Relaxed point defects in Pd5B (P21/c)

Each is one defect in a periodic cell, named by the atoms that it adds and removes. Nearby atoms may have rearranged, and its site needn't be the most stable one. Unless it was free, the lattice is the bulk crystal's, which may come from another functional.

One interstitial Ar atom (ArB12Pd60), relaxed in r2SCAN with the lattice free:
73
Lattice="-6.712 0.3149 -6.0854 -6.265 -8.0555 -0.0117 -13.3722 0.6957 6.1395" pbc="T T T"
Pd -6.779 -0.437 -5.574
Pd -14.85 -6.463 -4.773
Pd -8.609 -2.352 -4.814
B -10.391 -6.3 -4.477
Pd -10.466 -4.31 -4.25
Pd -10.504 -0.447 -4.053
Pd -12.291 -6.498 -3.639
Pd -12.326 -2.472 -3.343
Pd -7.883 -4.522 -3.201
Pd -7.79 -0.505 -2.938
Pd -14.183 -4.522 -2.846
Pd -14.124 -0.473 -2.609
Pd -9.659 -6.599 -2.501
Pd -9.719 -2.596 -2.239
Pd -16.01 -6.521 -2.109
B -9.677 -0.567 -2.118
Pd -16.047 -2.584 -1.925
B -15.989 -0.56 -1.794
Pd -5.261 -0.55 -1.808
Pd -11.524 -4.604 -1.651
Pd -11.623 -0.546 -1.388
Pd -7.085 -6.769 -1.327
B -7.183 -4.709 -1.295
Pd -17.892 -4.541 -1.255
Pd -7.132 -2.584 -1.119
Pd -18.012 -0.417 -1.143
Pd -13.382 -6.706 -1.003
B -13.454 -4.676 -0.955
Pd -13.444 -2.569 -0.777
Pd -19.761 -6.685 -0.597
Pd -2.67 -0.633 -0.59
B -19.823 -4.645 -0.517
Pd -9.027 -4.667 -0.441
Pd -19.859 -2.514 -0.365
Pd -24.587 -5.734 -0.194
Pd -8.969 -0.598 -0.222
Pd -15.335 -4.633 -0.143
Pd -4.512 -2.589 0.009
Pd -10.803 -6.712 0.1
Pd -15.297 -0.614 0.104
Pd -10.781 -2.648 0.367
Pd -17.18 -6.651 0.455
Pd -21.861 -5.163 0.546
Pd -6.336 -4.737 0.655
Pd -17.172 -2.582 0.695
B -18.624 -1.135 0.709
B -6.349 -2.617 0.854
Pd -6.389 -0.579 0.856
Pd -12.661 -4.728 1.016
B -12.654 -2.633 1.196
Pd -12.703 -0.604 1.254
Pd -19.128 -4.661 1.388
Pd -8.269 -2.719 1.549
Pd -14.493 -6.712 1.638
Pd -17.355 0.359 1.613
Pd -14.598 -2.713 1.887
B -10.079 -6.712 2
Pd -20.847 -6.913 2.157
Pd -10.095 -4.686 2.19
B -16.421 -6.677 2.333
Pd -10.099 -0.743 2.335
Pd -16.485 -4.638 2.383
Pd -19.354 -1.841 2.44
Pd -11.953 -6.784 2.848
Pd -11.969 -2.752 3.107
Pd -18.303 -6.707 3.166
Pd -16.703 -1.587 3.305
B -15.773 0.223 3.528
Pd -13.771 -4.845 3.637
Pd -13.935 -0.825 3.905
Pd -18.648 -3.973 4.095
Pd -15.653 -6.835 4.289
Ar -15.921 -3.471 5.002
